Relaxed point defects in Mn3Al2Ga (Cmmm)

Each is one defect in a periodic cell, named by the atoms that it adds and removes. Nearby atoms may have rearranged, and its site needn't be the most stable one. Unless it was free, the lattice is the bulk crystal's, which may come from another functional.

One Mn vacancy (Al24Ga12Mn35, net moment 3.6 μB), relaxed in r2SCAN:
71
Lattice="-5.8876 -5.8914 7.2386 5.8876 -5.8914 7.2386 -23.5502 0 14.4772" pbc="T T T"
Mn -1.959 -1.956 3.597
Al -1.952 -3.916 5.422
Al 1.952 -3.916 5.422
Al -3.922 -1.975 5.435
Mn -1.958 -5.891 7.239
Mn 1.958 -5.891 7.239
Mn -3.892 -3.923 7.239
Mn -5.888 -1.986 7.239
Mn -11.775 0 7.239
Ga -7.845 -5.891 9.02
Ga -3.93 -5.891 9.02
Al -5.888 -3.953 9.001
Ga 0 -5.891 9.052
Al -9.823 -3.916 9.055
Al -11.775 -1.971 9.057
Mn -3.928 -7.847 10.836
Mn -7.847 -3.936 10.836
Mn 0 -7.86 10.875
Mn -9.821 -5.891 10.866
Mn -5.888 -5.891 10.861
Mn -1.954 -5.891 10.866
Mn -11.775 -3.922 10.875
Mn -13.734 -1.956 10.88
Al 0 -9.845 12.714
Al -5.888 -7.862 12.659
Al -1.966 -7.866 12.674
Ga -11.775 -5.891 12.684
Ga -7.85 -5.891 12.663
Ga -3.925 -5.891 12.663
Al -13.741 -3.917 12.674
Al -9.809 -3.917 12.674
Al -15.711 -1.975 12.661
Mn -5.888 -9.814 14.477
Mn -1.996 -9.815 14.477
Mn -7.838 -7.848 14.477
Mn -3.937 -7.848 14.477
Mn -13.743 -5.891 14.477
Mn -9.807 -5.891 14.477
Mn -19.613 -3.935 14.477
Mn -15.712 -3.935 14.477
Mn -21.554 -1.968 14.477
Mn -17.663 -1.969 14.477
Al -23.55 -1.938 16.24
Al -7.839 -9.808 16.294
Al -13.741 -7.866 16.281
Al -9.809 -7.866 16.281
Ga -19.626 -5.891 16.292
Ga -15.7 -5.891 16.292
Ga -11.775 -5.891 16.271
Al -21.584 -3.917 16.281
Al -17.663 -3.921 16.296
Mn -9.816 -9.827 18.074
Mn -11.775 -7.86 18.079
Mn -15.704 -7.847 18.119
Mn -21.596 -5.891 18.089
Mn -17.663 -5.891 18.094
Mn -13.729 -5.891 18.089
Mn -23.55 -3.922 18.079
Mn -19.622 -3.936 18.119
Al -11.775 -9.812 19.897
Al -13.727 -7.867 19.9
Ga -23.55 -5.891 19.902
Ga -19.62 -5.891 19.935
Ga -15.705 -5.891 19.935
Al -17.663 -7.83 19.953
Mn -17.663 -9.797 21.716
Mn -19.658 -7.86 21.716
Al -19.629 -9.808 23.519
Al -25.502 -7.867 23.532
Al -21.598 -7.867 23.532
Mn -21.591 -9.827 25.357

One Ga vacancy (Al24Ga11Mn36), relaxed in r2SCAN:
71
Lattice="-5.8876 -5.8914 7.2386 5.8876 -5.8914 7.2386 -23.5502 0 14.4772" pbc="T T T"
Mn -1.969 -1.969 3.625
Al -1.963 -3.919 5.446
Al 1.963 -3.918 5.428
Al -3.925 -1.973 5.431
Mn 1.963 -5.891 7.243
Mn -5.898 -5.891 7.273
Mn -1.952 -5.891 7.273
Mn -3.925 -3.908 7.262
Ga -7.858 -5.891 9.048
Ga 0.008 -5.891 9.048
Al -9.813 -3.903 9.048
Al -5.893 -3.905 9.048
Al -11.769 -1.965 9.048
Mn -3.925 -7.874 10.834
Mn -5.898 -5.891 10.824
Mn -1.952 -5.891 10.824
Mn 0.006 -7.861 10.863
Mn -9.813 -5.891 10.853
Mn -11.769 -3.922 10.863
Mn -7.856 -3.922 10.863
Mn -13.731 -1.953 10.866
Ga -3.925 -5.891 12.603
Al 0.001 -9.81 12.685
Al -5.887 -7.864 12.651
Al -1.963 -7.864 12.651
Ga -11.776 -5.891 12.662
Ga -7.849 -5.891 12.662
Al -13.738 -3.919 12.651
Al -9.813 -3.918 12.669
Al -15.7 -1.973 12.666
Mn -5.881 -9.813 14.472
Mn -1.969 -9.813 14.472
Mn -11.782 -7.845 14.469
Mn -7.843 -7.845 14.469
Mn -3.925 -7.842 14.458
Mn -13.752 -5.891 14.456
Mn -9.813 -5.891 14.479
Mn -5.873 -5.891 14.456
Mn -15.7 -3.941 14.458
Mn -11.782 -3.938 14.469
Mn -21.588 -1.983 14.501
Mn -17.657 -1.969 14.472
Al -7.845 -9.796 16.287
Al -13.744 -7.857 16.287
Al -9.813 -7.855 16.287
Ga -19.61 -5.891 16.287
Ga -15.7 -5.891 16.287
Ga -11.79 -5.891 16.287
Al -21.588 -3.928 16.287
Al -17.656 -3.926 16.287
Al -23.556 -1.987 16.287
Mn -9.813 -9.8 18.073
Mn -15.7 -7.842 18.116
Mn -11.782 -7.845 18.105
Mn -21.588 -5.891 18.094
Mn -17.648 -5.891 18.117
Mn -13.752 -5.891 18.117
Mn -23.557 -3.938 18.105
Mn -19.618 -3.938 18.105
Al -11.774 -9.81 19.889
Al -17.662 -7.864 19.923
Al -13.738 -7.864 19.923
Ga -23.551 -5.891 19.912
Ga -19.625 -5.891 19.912
Ga -15.7 -5.891 19.971
Mn -13.731 -9.829 21.708
Mn -19.631 -7.861 21.711
Al -19.632 -9.818 23.526
Al -25.507 -7.878 23.526
Al -21.588 -7.88 23.526
Mn -21.588 -9.832 25.355

One Al vacancy (Al23Ga12Mn36), relaxed in r2SCAN:
71
Lattice="-5.8876 -5.8914 7.2386 5.8876 -5.8914 7.2386 -23.5502 0 14.4772" pbc="T T T"
Mn -1.967 -1.967 3.622
Al -1.965 -3.918 5.431
Al 1.965 -3.918 5.431
Al -3.924 -1.974 5.44
Mn 0 -3.927 7.237
Mn -5.888 -5.891 7.277
Mn -7.86 -3.929 7.262
Mn -3.915 -3.929 7.262
Ga -7.86 -5.894 9.048
Ga -3.915 -5.894 9.048
Ga 0 -5.904 9.048
Al -9.825 -3.918 9.048
Al -11.775 -1.962 9.048
Mn -5.888 -5.891 10.82
Mn -7.86 -3.929 10.834
Mn -3.92 -7.858 10.861
Mn 0 -7.866 10.875
Mn -9.818 -5.895 10.864
Mn -1.957 -5.895 10.864
Mn -11.775 -3.927 10.86
Mn -13.734 -1.96 10.865
Al 0 -9.811 12.701
Al -5.888 -7.861 12.66
Al -1.963 -7.866 12.679
Ga -11.775 -5.893 12.669
Ga -7.849 -5.892 12.655
Ga -3.927 -5.892 12.655
Al -13.74 -3.918 12.666
Al -9.81 -3.918 12.666
Al -15.699 -1.974 12.656
Mn -7.846 -7.851 14.471
Mn -3.929 -7.851 14.471
Mn -11.775 -7.844 14.496
Mn -13.739 -5.889 14.47
Mn -9.811 -5.889 14.47
Mn -15.709 -3.93 14.463
Mn -11.775 -3.93 14.477
Mn -17.663 -1.974 14.46
Al -7.838 -9.809 16.287
Al -13.748 -7.854 16.287
Al -9.802 -7.854 16.287
Ga -19.622 -5.888 16.287
Ga -15.704 -5.888 16.287
Ga -11.775 -5.884 16.287
Al -21.576 -3.92 16.287
Al -17.663 -3.919 16.287
Al -23.55 -1.988 16.287
Mn -9.803 -9.821 18.073
Mn -15.704 -7.851 18.103
Mn -11.775 -7.844 18.078
Mn -21.586 -5.889 18.104
Mn -17.663 -5.883 18.111
Mn -13.739 -5.889 18.104
Mn -23.55 -3.93 18.097
Mn -19.616 -3.93 18.111
Al -11.775 -9.811 19.872
Al -17.663 -7.861 19.914
Al -13.739 -7.866 19.895
Ga -23.55 -5.893 19.905
Ga -19.624 -5.892 19.919
Ga -15.702 -5.892 19.919
Mn -11.775 -11.775 21.702
Mn -13.729 -9.821 21.702
Mn -19.63 -7.858 21.713
Mn -15.695 -7.858 21.713
Mn -25.507 -5.895 21.709
Mn -21.593 -5.895 21.709
Al -19.637 -9.811 23.526
Al -25.509 -7.867 23.526
Al -21.591 -7.867 23.526
Mn -21.597 -9.822 25.35
